Relaxed structures from a DFT study of the gas-phase reaction C6H5NH2 + cyclo[OSiH2OSiH2OSiH2] → C6H5NHSiH2OSiH2OSiH2OH; second reactant: a molecular model of a siloxane ring of three Si, surface modeled: silica

They can include metastable forms and fragments. Learned potentials proposed many of the starting structures.

A free molecule (6 C, 13 H, 1 N, 3 O and 3 Si atoms, singlet), relaxed in ωB97X-D3(BJ):
26
pbc="F F F"
O 1.042 -0.748 -2.259
H 0.197 -0.299 -2.125
Si 1.621 -1.718 -1.078
H 0.573 -2.621 -0.54
H 2.725 -2.485 -1.695
O 2.222 -0.888 0.196
Si 2.636 0.549 0.833
H 4.055 0.504 1.246
H 2.396 1.63 -0.151
O 1.746 0.848 2.171
Si 0.314 0.48 2.865
H -0.306 1.766 3.26
H 0.505 -0.413 4.03
N -0.726 -0.398 1.802
H -0.923 -1.363 2.018
C -1.159 0.006 0.539
C -1.904 -0.864 -0.277
H -2.153 -1.862 0.094
C -2.313 -0.47 -1.548
H -2.885 -1.167 -2.167
C -1.99 0.8 -2.041
H -2.307 1.105 -3.041
C -1.258 1.672 -1.23
H -0.995 2.668 -1.596
C -0.844 1.284 0.044
H -0.267 1.985 0.654
